Relaxed structures from a DFT study of an N vacancy near the interface of SiO2 on Si3N4

They can include metastable forms and reference structures, such as a clean host or a free molecule. Learned potentials proposed many of the starting structures, and made any amorphous part.

A periodic cell (H11N80O75Si97, charge -4, net moment 1 μB), relaxed in r2SCAN:
263
Lattice="11.3 0 0 0 11.3 0 0.0291 0.0511 25.4063" pbc="T T T"
O 6.348 10.068 0.167
Si 6.911 8.547 0.25
Si 3.256 9.6 0.317
O 10.58 10.457 0.261
O 9.044 5.828 0.367
N 1.86 6.338 0.352
N 10.766 7.733 0.392
Si 9.646 2.127 0.641
O 11.112 2.823 0.832
O 5.069 5.828 0.752
N 4.242 8.242 0.784
N 1.726 9.11 0.896
Si 1.184 1.897 0.996
Si 6.19 4.687 1.06
N 3.803 11.008 1.074
N 8.355 3.004 1.268
Si 3.557 3.7 1.317
Si 5.543 10.842 1.321
Si 10.071 6.513 1.427
O 2.594 2.414 1.581
N 5.184 3.388 1.605
N 9.274 0.727 1.73
N 6.28 0.962 1.687
N 6.691 7.852 1.81
Si 10.651 10.994 1.838
N 11.263 5.399 1.987
Si 1.615 5.961 1.983
N 0.68 0.765 2.14
Si 7.799 1.496 2.073
N 2.796 4.797 2.385
N 7.171 5.188 2.418
Si 5.081 8.283 2.354
Si 1.35 9.002 2.61
Si 8.102 3.791 2.797
N 11.015 9.616 2.798
N 5.224 9.909 2.789
Si 5.527 2.15 2.879
N 9.231 7.025 2.908
Si 3.754 10.844 2.877
Si 7.469 6.832 2.968
H 10.274 8.947 2.981
N 1.62 7.342 3.096
N 7.202 2.441 3.425
H 3.867 6.574 3.419
N 4.282 1.057 3.53
Si 11.035 4.54 3.468
N 2.382 10.029 3.518
N 0.878 3.308 3.668
N 4.461 7.356 3.663
Si 0.649 1.597 3.758
N 9.524 3.83 3.752
Si 2.507 3.915 3.895
H 9.672 1.831 4.09
N 10.399 1.186 4.361
N 11.272 5.912 4.64
Si 9.778 6.694 4.583
N 6.895 7.357 4.565
N 1.917 1.075 4.764
Si 3.45 1.941 4.757
Si 1.551 6.667 4.759
N 2.53 5.264 4.902
Si 1.888 10.679 5.08
N 8.54 5.571 5.161
Si 5.306 7.206 5.165
H 7.439 2.454 5.271
Si 9.071 4.003 5.482
N 0.316 10.42 5.662
Si 10.27 0.342 5.8
N 9.348 7.823 5.838
Si 7.868 6.882 5.929
N 8.101 2.716 6.007
N 4.936 5.72 6.016
N 1.988 7.62 6.14
N 3.096 10.181 6.219
H 5.551 10.84 6.238
Si 3.431 4.918 6.319
N 8.914 10.727 6.311
N 4.092 1.664 6.365
H 11.007 4.848 6.351
N 5.131 8.33 6.52
N 10.265 4.222 6.631
Si 3.422 8.568 6.769
Si 9.33 9.14 6.912
Si 4.307 11.294 6.857
N 10.764 0.917 7.296
Si 4.349 3.041 7.401
Si 5.886 5.324 7.434
N 7.077 6.621 7.403
Si 0.38 10.708 7.366
N 2.246 5.277 7.549
Si 7.466 2.523 7.615
N 6.071 3.593 7.578
Si 1.84 6.883 7.787
N 7.748 9.201 7.783
Si 8.007 10.964 7.84
N 6.808 0.93 7.937
Si 6.374 8.199 7.865
N 10.798 9.344 7.945
N 1.632 0.259 8.135
N 0.642 3.173 8.278
Si 10.298 3.788 8.255
N 3.199 7.787 8.311
Si 0.511 1.514 8.508
N 8.951 2.753 8.56
N 4.263 11.075 8.579
Si 1.998 4.052 8.726
N 4.966 5.614 8.83
N 3.387 3.096 8.859
N 0.602 7.059 8.972
Si 5.654 0.592 9.311
Si 0.279 8.719 9.324
N 8.919 11.231 9.266
Si 4.307 7.061 9.434
Si 2.66 11.061 9.395
H 5.122 4.899 9.53
N 10.212 4.956 9.518
N 5.616 8.195 9.456
Si 9.438 1.546 9.748
N 1.738 9.621 9.871
N 11.121 1.388 10.081
H 9.425 4.79 10.13
N 5.337 1.884 10.241
N 1.658 4.852 10.216
Si 0.23 5.809 10.18
N 6.462 10.664 10.231
Si 3.77 2.308 10.425
N 2.597 1.01 10.572
Si 7.994 11.262 10.713
Si 5.822 9.223 10.824
H 8.777 7.191 10.947
N 10.892 8.816 10.882
N 8.282 1.655 10.992
N 3.805 6.541 11.008
Si 2.862 5.06 11.386
Si 0.994 1.301 11.534
Si 1.15 9.395 11.476
N 3.614 3.563 11.731
Si 9.945 7.665 11.705
N 11.11 6.35 11.799
N 4.389 9.221 11.891
O 6.943 8.799 11.965
Si 3.689 7.687 12.282
N 0.898 10.831 12.266
N 8.536 10.896 12.329
N 1.985 8.115 12.427
Si 8.779 1.374 12.601
N 10.241 1.996 12.83
O 2.18 5.539 12.8
Si 1.075 6.719 12.908
O 5.608 4.691 12.988
Si 7.293 10.025 13.018
N 5.911 11.087 13.087
Si 4.397 3.594 13.279
N 9.552 8.275 13.265
Si 4.448 10.264 13.319
H 10.004 9.18 13.386
O 3.147 11.158 13.642
O 7.649 1.797 13.738
N 4.623 7.053 13.723
O 5.031 2.203 13.754
O 7.433 6.775 13.848
Si 1.531 10.913 13.805
Si 5.986 5.975 13.885
Si 6.21 1.174 14.026
Si 0.025 2.104 14.016
O 1.148 3.284 14.194
O 0.676 6.976 14.481
Si 8.364 7.996 14.454
O 0.745 0.73 14.64
O 3.53 3.951 14.679
N 7.468 9.457 14.661
O 1.311 9.571 14.721
N 4.731 9.526 14.909
Si 4.406 7.901 15.204
O 6.209 5.226 15.33
O 10.423 2.526 15.38
Si 2.172 3.398 15.411
Si 1.394 8.123 15.389
O 6.184 0.512 15.545
Si 6.166 10.167 15.621
O 2.906 7.654 15.725
O 9.09 7.75 15.894
O 2.398 1.949 16.224
O 5.445 7.389 16.383
O 1.473 4.4 16.558
Si 6.255 6.018 16.716
Si 10.308 2.077 16.872
O 10.37 5.717 16.858
O 0.764 8.257 16.885
O 8.806 1.558 17.163
Si 9.239 6.813 17.191
Si 1.693 0.925 17.309
O 0.089 0.969 17.338
O 6.127 9.892 17.25
O 7.727 6.223 17.383
Si 0.15 4.675 17.473
O 1.988 10.589 17.455
O 5.466 5.093 17.747
O 10.613 3.345 17.845
Si 1.227 9.273 18.064
O 4.745 2.735 18.326
Si 8.01 1.744 18.531
O 7.315 3.214 18.618
O 9.658 7.555 18.597
Si 5.854 10.727 18.603
O 6.868 0.653 18.684
O 2.3 1.556 18.695
Si 5.834 3.871 18.71
O 4.404 0.121 18.784
O 11.126 9.741 18.754
O 0.565 5.268 18.922
Si 3.856 1.616 19.084
O 2.101 8.399 19.178
Si 10 8.855 19.505
O 9.066 1.418 19.713
O 8.592 9.6 19.774
O 6.058 9.808 19.941
O 5.748 4.575 20.164
O 3.871 6.559 20.178
Si 0.754 5.002 20.494
Si 2.535 7.469 20.454
O 3.956 2.122 20.619
O 1.85 3.813 20.654
Si 7.395 9.814 20.857
O 1.374 6.438 20.983
O 10.62 8.688 21.013
Si 4.859 5.59 21.053
Si 8.991 0.939 21.249
O 10.684 4.539 21.291
Si 3.136 3.235 21.45
O 7.675 11.291 21.524
O 10.247 11.295 21.64
O 2.93 8.441 21.702
O 3.985 4.535 21.93
O 5.84 6.49 21.947
O 8.991 2.374 22.013
O 7.321 8.656 21.991
Si 10.849 9.871 22.129
Si 10.086 3.509 22.439
O 1.124 10.171 22.386
O 2.68 2.41 22.737
O 0.026 2.613 22.929
Si 6.863 7.344 22.864
Si 2.21 9.119 22.975
O 8.148 6.424 23.254
O 10.142 9.314 23.461
Si 1.439 2.853 23.646
O 9.399 4.282 23.681
O 1.49 4.533 23.721
O 1.327 8.026 23.79
O 3.723 6.444 23.977
O 3.241 9.735 24.063
Si 8.388 5.305 24.432
N 6.156 7.723 24.367
Si 2.593 5.398 24.573
H 9.521 1.733 24.66
O 1.538 1.755 24.828
O 6.98 4.695 24.974
Si 4.76 7.064 25.107
Si 10.01 9.135 25.064
O 3.393 4.133 25.169
O 8.483 8.792 25.329
Si 1.13 7.853 25.392

A periodic cell (H11N80O75Si97, charge -3), relaxed in r2SCAN:
263
Lattice="11.3 0 0 0 11.3 0 0.0291 0.0511 25.4063" pbc="T T T"
Si 1.116 7.82 -0.001
O 6.365 10.045 0.117
Si 6.928 8.525 0.249
Si 3.263 9.634 0.317
O 10.586 10.456 0.281
O 9.03 5.846 0.381
N 1.876 6.359 0.374
N 10.782 7.74 0.405
Si 9.698 2.143 0.648
O 5.04 5.852 0.803
N 4.258 8.286 0.802
O 11.154 2.845 0.853
N 1.742 9.137 0.904
Si 1.209 1.898 1.003
Si 6.173 4.734 1.106
N 3.833 11.057 1.058
N 8.396 3.01 1.27
Si 3.526 3.732 1.348
Si 5.566 10.825 1.256
Si 10.074 6.525 1.431
N 6.342 0.956 1.545
O 2.611 2.42 1.598
N 5.152 3.433 1.711
N 9.318 0.74 1.752
N 6.697 7.87 1.825
Si 10.687 10.994 1.853
Si 7.85 1.5 2.039
N 11.265 5.41 1.996
Si 1.608 5.995 2.004
N 0.712 0.772 2.15
N 2.78 4.825 2.404
N 7.175 5.202 2.439
Si 5.1 8.332 2.377
Si 1.397 9.033 2.622
Si 5.595 2.056 2.669
Si 8.11 3.803 2.789
N 11.062 9.634 2.827
N 5.269 9.979 2.773
N 9.238 7.046 2.905
Si 3.811 10.943 2.868
Si 7.477 6.853 2.989
H 10.331 8.957 3.015
N 1.628 7.37 3.123
N 7.146 2.444 3.364
H 3.797 6.696 3.426
N 4.364 1.201 3.535
Si 11.046 4.538 3.473
N 2.441 10.102 3.488
N 0.902 3.314 3.695
N 9.533 3.811 3.742
N 4.466 7.41 3.675
Si 0.692 1.605 3.764
Si 2.51 3.959 3.923
H 9.744 1.864 4.134
N 10.453 1.188 4.376
N 11.272 5.901 4.639
Si 9.782 6.688 4.569
N 6.889 7.378 4.572
N 1.979 1.097 4.77
Si 1.55 6.669 4.792
Si 3.471 1.972 4.889
N 2.538 5.284 4.933
N 8.514 5.57 5.103
Si 1.928 10.685 5.073
H 7.511 2.378 5.204
Si 5.297 7.192 5.179
Si 9.065 4.016 5.47
N 0.373 10.436 5.673
Si 10.322 0.326 5.805
N 9.372 7.789 5.841
N 8.161 2.663 5.938
Si 7.872 6.878 5.921
N 4.923 5.696 6.004
H 5.563 10.791 6.017
N 1.963 7.633 6.162
N 3.102 10.147 6.188
N 8.976 10.682 6.272
N 4.163 1.628 6.441
Si 3.442 4.811 6.363
H 10.893 4.982 6.43
N 5.128 8.312 6.531
N 10.178 4.312 6.679
Si 3.419 8.548 6.785
Si 4.369 11.214 6.754
Si 9.38 9.107 6.909
N 10.784 0.893 7.317
Si 5.895 5.306 7.398
N 7.084 6.612 7.392
Si 0.438 10.711 7.392
Si 7.48 2.497 7.529
N 6.162 3.619 7.497
N 2.206 5.266 7.542
N 7.769 9.18 7.75
N 6.842 0.861 7.764
Si 4.495 2.859 7.759
Si 1.827 6.87 7.795
Si 8.04 10.927 7.752
Si 6.382 8.185 7.855
N 10.832 9.345 7.945
N 1.661 0.28 8.208
N 0.535 3.186 8.309
Si 10.224 3.812 8.285
N 3.197 7.76 8.319
N 4.332 10.874 8.441
Si 0.505 1.52 8.539
N 8.908 2.736 8.529
Si 1.88 4.089 8.725
N 4.984 5.591 8.817
N 3.178 3.093 8.885
N 0.583 7.05 8.98
Si 5.654 0.516 9.073
N 8.85 11.228 9.237
Si 0.296 8.709 9.335
N 5.217 2.075 9.425
Si 4.323 7.044 9.425
Si 2.761 10.997 9.402
N 5.629 8.197 9.451
H 5.248 4.952 9.56
N 10.169 4.952 9.567
Si 9.378 1.533 9.688
N 1.755 9.598 9.883
N 11.04 1.369 10.082
H 9.289 5.003 10.058
N 1.61 4.864 10.237
Si 0.196 5.821 10.208
Si 3.735 2.261 10.315
N 6.354 10.777 10.257
N 3.009 0.789 10.629
Si 7.935 11.271 10.679
Si 5.78 9.259 10.801
N 10.888 8.821 10.881
N 8.281 1.664 10.996
N 3.817 6.53 11
H 8.775 7.2 10.98
Si 2.876 5.034 11.349
Si 1.141 9.412 11.484
Si 0.6 1.363 11.678
N 3.689 3.526 11.654
Si 9.949 7.682 11.725
N 11.101 6.361 11.828
O 6.935 8.828 11.906
N 4.388 9.223 11.895
Si 3.689 7.685 12.273
N 0.808 10.815 12.32
N 8.523 10.859 12.268
N 1.989 8.114 12.427
Si 8.813 1.279 12.565
N 10.396 1.746 12.761
O 2.195 5.507 12.775
Si 1.099 6.705 12.908
O 5.589 4.725 12.966
Si 7.286 10.009 13
N 5.926 11.107 13.079
Si 4.413 3.584 13.234
N 9.551 8.287 13.285
Si 4.45 10.286 13.305
H 10.05 9.161 13.439
O 3.142 11.165 13.635
O 7.763 1.744 13.745
O 5.154 2.248 13.715
N 4.615 7.069 13.726
Si 1.541 10.882 13.813
Si 5.973 5.993 13.883
O 7.423 6.792 13.855
Si 6.281 1.177 14.027
Si 11.284 2.033 14.128
O 1 3.287 14.317
O 0.721 6.95 14.491
Si 8.36 8.008 14.466
O 3.481 3.876 14.608
N 7.465 9.472 14.649
O 0.788 0.708 14.687
O 1.344 9.551 14.74
N 4.738 9.552 14.904
Si 4.42 7.923 15.208
O 10.192 2.325 15.314
O 6.189 5.221 15.317
Si 2.155 3.393 15.429
Si 1.42 8.102 15.408
O 6.222 0.533 15.543
Si 6.17 10.185 15.626
O 2.934 7.658 15.765
O 9.072 7.782 15.914
O 2.387 1.957 16.243
O 5.486 7.408 16.364
O 1.502 4.424 16.579
Si 6.263 6.017 16.704
O 10.403 5.767 16.839
Si 10.228 2.034 16.865
O 0.765 8.246 16.893
O 8.752 1.512 17.228
Si 9.24 6.826 17.194
Si 1.671 0.929 17.323
O 0.065 0.99 17.328
O 6.127 9.927 17.259
O 7.743 6.192 17.362
Si 0.148 4.694 17.455
O 1.958 10.597 17.463
O 10.561 3.371 17.708
O 5.459 5.105 17.739
Si 1.205 9.274 18.07
O 4.717 2.743 18.321
Si 7.967 1.749 18.593
O 7.286 3.224 18.633
O 9.639 7.552 18.613
Si 5.827 10.729 18.629
O 2.273 1.562 18.708
Si 5.804 3.881 18.709
O 11.096 9.742 18.745
O 4.372 0.12 18.788
O 6.823 0.666 18.768
O 0.509 5.214 18.941
Si 3.834 1.621 19.088
O 2.072 8.409 19.192
Si 9.981 8.859 19.514
O 9.037 1.45 19.765
O 8.572 9.6 19.79
O 6.035 9.796 19.958
O 5.71 4.581 20.162
O 3.839 6.56 20.18
Si 0.722 4.99 20.515
Si 2.506 7.47 20.461
O 3.941 2.131 20.622
O 1.822 3.808 20.68
Si 7.375 9.805 20.875
O 1.34 6.436 20.978
O 10.616 8.7 21.018
Si 4.828 5.596 21.055
Si 8.968 0.936 21.291
O 10.658 4.532 21.33
Si 3.122 3.238 21.458
O 7.659 11.277 21.555
O 2.915 8.436 21.711
O 10.236 11.301 21.659
O 3.961 4.543 21.942
O 5.811 6.492 21.951
O 7.309 8.642 22.007
O 8.972 2.36 22.077
Si 10.846 9.878 22.136
O 1.121 10.182 22.393
Si 10.068 3.501 22.48
O 2.678 2.411 22.749
Si 6.847 7.326 22.868
O 11.319 2.615 22.964
Si 2.21 9.133 22.979
O 8.119 6.387 23.259
O 10.147 9.318 23.473
Si 1.441 2.851 23.66
O 9.385 4.264 23.734
O 1.496 4.529 23.76
O 1.335 8.042 23.805
O 3.726 6.455 24.002
O 3.246 9.756 24.066
N 6.161 7.692 24.388
Si 8.367 5.297 24.46
Si 2.598 5.407 24.595
H 9.577 1.724 24.678
O 1.555 1.748 24.84
O 6.956 4.692 25.028
Si 4.751 7.083 25.135
Si 10.022 9.136 25.073
O 3.419 4.149 25.195
O 8.499 8.775 25.342

A periodic cell (H11N80O75Si97, charge +2, net moment 1 μB), relaxed in r2SCAN:
263
Lattice="11.3 0 0 0 11.3 0 0.0291 0.0511 25.4063" pbc="T T T"
O 8.467 8.73 0.002
O 6.346 10.046 0.127
Si 6.915 8.529 0.233
N 1.862 6.358 0.332
Si 3.24 9.644 0.285
O 10.566 10.465 0.266
O 9.004 5.817 0.388
N 10.769 7.752 0.409
Si 9.676 2.147 0.61
O 5.011 5.863 0.813
N 4.228 8.289 0.801
O 11.115 2.855 0.898
N 1.715 9.154 0.87
Si 1.18 1.911 0.992
Si 6.136 4.73 1.063
N 3.799 11.057 1.075
N 8.347 2.986 1.226
Si 5.531 10.816 1.249
Si 3.509 3.724 1.31
Si 10.057 6.521 1.384
N 6.291 0.946 1.559
O 2.571 2.436 1.636
N 5.124 3.429 1.714
N 9.297 0.748 1.77
N 6.666 7.881 1.839
Si 10.659 10.994 1.814
Si 1.602 5.985 1.936
Si 7.809 1.481 1.995
N 11.255 5.421 1.986
N 0.681 0.781 2.16
N 2.774 4.825 2.392
N 7.139 5.183 2.427
Si 5.061 8.338 2.351
Si 1.356 9.075 2.555
Si 5.566 2.058 2.67
Si 8.068 3.779 2.718
N 11.024 9.653 2.827
N 5.235 9.973 2.794
Si 7.444 6.826 2.92
N 9.196 7 2.922
H 10.306 8.94 2.9
Si 3.785 10.935 2.861
N 1.585 7.407 3.051
N 7.132 2.433 3.357
Si 11.011 4.539 3.421
H 3.879 6.625 3.412
N 2.408 10.094 3.497
N 4.337 1.199 3.584
Si 0.65 1.609 3.742
N 0.862 3.325 3.722
N 9.487 3.834 3.699
N 4.456 7.411 3.698
H 9.63 1.425 3.789
Si 2.476 3.941 3.873
N 10.412 1.229 4.392
N 11.216 5.933 4.643
Si 1.448 6.719 4.62
Si 9.738 6.712 4.557
N 6.917 7.19 4.607
N 1.916 1.096 4.812
N 2.412 5.327 4.812
Si 3.42 1.963 4.884
Si 1.878 10.674 5.043
H 7.417 2.344 5.17
Si 5.314 7.198 5.165
N 8.594 5.498 5.304
Si 9.054 3.861 5.383
Si 10.262 0.281 5.744
N 0.324 10.368 5.66
N 8.036 2.643 5.937
N 9.322 7.77 5.88
Si 7.863 6.822 6.009
N 4.792 5.712 6.083
N 2.208 7.421 6.146
Si 3.115 5.704 6.236
N 3.027 10.149 6.242
H 10.932 4.87 6.264
N 8.906 10.675 6.268
H 5.438 10.863 6.278
N 5.16 8.316 6.543
N 4.044 1.727 6.554
N 10.207 4.233 6.595
Si 3.48 8.594 6.822
Si 9.323 9.107 6.915
Si 4.183 11.29 6.891
N 10.742 0.897 7.237
N 7.015 6.553 7.443
Si 0.383 10.693 7.35
Si 7.425 2.497 7.535
Si 5.775 5.292 7.481
N 6.039 3.581 7.616
N 2.17 5.324 7.581
N 7.746 9.167 7.785
Si 7.983 10.922 7.757
N 6.77 0.883 7.872
Si 1.801 6.938 7.949
Si 6.38 8.159 7.905
Si 4.59 2.642 8.035
N 10.784 9.348 7.959
N 1.621 0.291 8.13
N 0.515 3.23 8.261
Si 10.19 3.86 8.271
Si 0.48 1.542 8.387
N 3.199 7.818 8.367
N 8.883 2.771 8.494
N 4.181 10.943 8.615
Si 1.879 4.12 8.728
N 3.213 3.174 8.89
N 4.885 5.598 8.882
N 0.55 7.094 9.064
Si 5.632 0.433 9.194
N 8.854 11.244 9.197
Si 0.198 8.757 9.386
Si 2.575 11.059 9.435
Si 4.315 7.08 9.504
N 5.638 8.196 9.492
Si 9.367 1.541 9.62
N 5.063 1.934 9.641
H 5.192 5.005 9.647
N 10.156 4.98 9.551
N 1.672 9.651 9.896
N 11.065 1.345 9.96
H 9.257 5.082 10.004
N 1.605 4.857 10.251
Si 0.178 5.818 10.272
N 6.425 10.725 10.28
Si 3.56 2.37 10.423
N 2.401 1.074 10.655
Si 8.01 11.255 10.696
Si 5.849 9.22 10.877
N 8.4 1.66 11
H 8.779 7.181 11.035
N 10.873 8.824 10.959
N 3.809 6.552 11.054
Si 0.626 0.944 11.395
Si 2.874 5.074 11.405
Si 1.172 9.309 11.517
N 3.652 3.542 11.716
Si 9.932 7.663 11.81
N 11.106 6.35 11.874
O 7.036 8.823 11.934
N 4.44 9.244 11.922
N 8.68 10.831 12.236
N 0.963 10.779 12.302
Si 3.739 7.705 12.35
N 2.008 8.077 12.413
Si 9.055 1.243 12.517
N 10.759 1.675 12.599
O 2.18 5.482 12.819
O 5.588 4.813 12.914
Si 1.108 6.691 12.972
Si 7.428 10.005 13.034
N 6.074 11.126 13.045
Si 4.527 3.604 13.272
Si 4.595 10.314 13.349
N 9.581 8.263 13.359
O 5.407 2.306 13.586
H 10.162 9.066 13.585
O 3.257 11.216 13.554
O 8.027 1.693 13.707
N 4.635 7.113 13.761
Si 1.697 10.831 13.845
Si 5.999 6.024 13.915
O 7.438 6.83 13.891
Si 6.489 1.204 13.989
Si 0.094 1.957 14.152
O 1.214 3.111 14.168
O 0.789 6.96 14.538
O 3.597 3.805 14.621
Si 8.388 8.006 14.559
O 0.858 0.616 14.652
O 1.526 9.486 14.688
N 7.554 9.511 14.677
N 4.833 9.597 14.918
O 10.246 2.273 15.218
O 6.191 5.202 15.306
Si 4.501 7.966 15.269
Si 2.248 3.317 15.423
O 6.356 0.586 15.497
Si 1.512 8.083 15.484
Si 6.268 10.243 15.667
O 3.029 7.668 15.843
O 9.107 7.808 15.982
O 2.439 1.888 16.221
O 5.621 7.425 16.336
O 1.503 4.366 16.458
Si 6.326 5.99 16.714
Si 10.231 2.025 16.816
O 10.498 5.806 16.81
O 0.788 8.285 16.896
O 8.753 1.528 17.164
Si 9.302 6.803 17.235
O 0.093 1.004 17.255
O 7.822 6.118 17.325
O 6.164 9.973 17.264
Si 1.697 0.924 17.363
Si 0.192 4.68 17.411
O 1.967 10.599 17.482
O 10.549 3.389 17.587
O 5.48 5.127 17.74
Si 1.211 9.287 18.116
O 4.716 2.769 18.317
Si 7.985 1.77 18.559
O 7.304 3.243 18.59
O 6.835 0.697 18.746
O 2.28 1.601 18.716
Si 5.82 3.892 18.713
O 9.682 7.511 18.653
O 11.088 9.741 18.75
Si 5.835 10.763 18.651
O 4.375 0.144 18.763
O 0.592 5.127 18.899
Si 3.851 1.644 19.099
O 2.086 8.404 19.192
Si 9.986 8.845 19.536
O 9.07 1.456 19.712
O 8.565 9.563 19.787
O 6.032 9.815 19.957
O 5.727 4.581 20.167
O 3.847 6.547 20.184
Si 0.746 4.963 20.496
Si 2.514 7.453 20.457
O 3.97 2.127 20.635
O 1.839 3.788 20.711
O 1.335 6.423 20.942
Si 7.375 9.814 20.871
O 10.633 8.704 21.031
Si 4.837 5.587 21.06
Si 8.972 0.951 21.246
O 10.666 4.525 21.298
Si 3.149 3.226 21.476
O 7.667 11.294 21.518
O 10.238 11.319 21.639
O 2.908 8.432 21.704
O 8.96 2.374 22.033
O 3.978 4.537 21.965
O 5.811 6.491 21.964
O 7.295 8.669 22.025
Si 10.841 9.903 22.124
Si 10.058 3.503 22.439
O 1.112 10.209 22.409
O 2.691 2.397 22.767
Si 6.843 7.34 22.852
Si 2.202 9.148 22.949
O 11.294 2.607 22.961
O 8.123 6.416 23.272
O 10.119 9.335 23.462
Si 1.424 2.841 23.623
O 9.373 4.254 23.72
O 1.477 4.521 23.743
O 1.32 8.052 23.781
O 3.721 6.461 23.986
O 3.243 9.755 24.054
Si 8.354 5.291 24.424
N 6.157 7.691 24.396
Si 2.592 5.4 24.537
H 9.591 1.688 24.656
O 1.525 1.766 24.847
O 6.936 4.698 25.015
Si 9.999 9.145 25.044
Si 4.737 7.086 25.114
O 3.41 4.15 25.175
Si 1.127 7.874 25.363
